Relaxed crystal structures

LaIr2B2 (I4/mmm), relaxed in r2SCAN:
{"group": "I4/mmm", "cell": {"a": 3.889, "c": 10.337}, "sites": [["La", "2a", 0, 0, 0], ["Ir", "4d", 0, 0.5, 0.25], ["B", "4e", 0, 0, 0.3374]]}

LaOs2B2 (I4/mmm), relaxed in r2SCAN:
{"group": "I4/mmm", "cell": {"a": 4.05, "c": 10.022}, "sites": [["La", "2a", 0, 0, 0], ["Os", "4d", 0, 0.5, 0.25], ["B", "4e", 0, 0, 0.3122]]}

LaIr2Be2 (I4/mmm), relaxed in r2SCAN:
{"group": "I4/mmm", "cell": {"a": 4.204, "c": 9.466}, "sites": [["La", "2a", 0, 0, 0], ["Ir", "4d", 0, 0.5, 0.25], ["Be", "4e", 0, 0, 0.3329]]}

LaIr2Si2 (I4/mmm), relaxed in r2SCAN:
{"group": "I4/mmm", "cell": {"a": 4.229, "c": 10.132}, "sites": [["La", "2a", 0, 0, 0], ["Si", "4d", 0, 0.5, 0.25], ["Ir", "4e", 0, 0, 0.3664]]}

LaOs2Si2 (I4/mmm), relaxed in r2SCAN:
{"group": "I4/mmm", "cell": {"a": 4.311, "c": 9.793}, "sites": [["La", "2a", 0, 0, 0], ["Si", "4d", 0, 0.5, 0.25], ["Os", "4e", 0, 0, 0.3781]]}
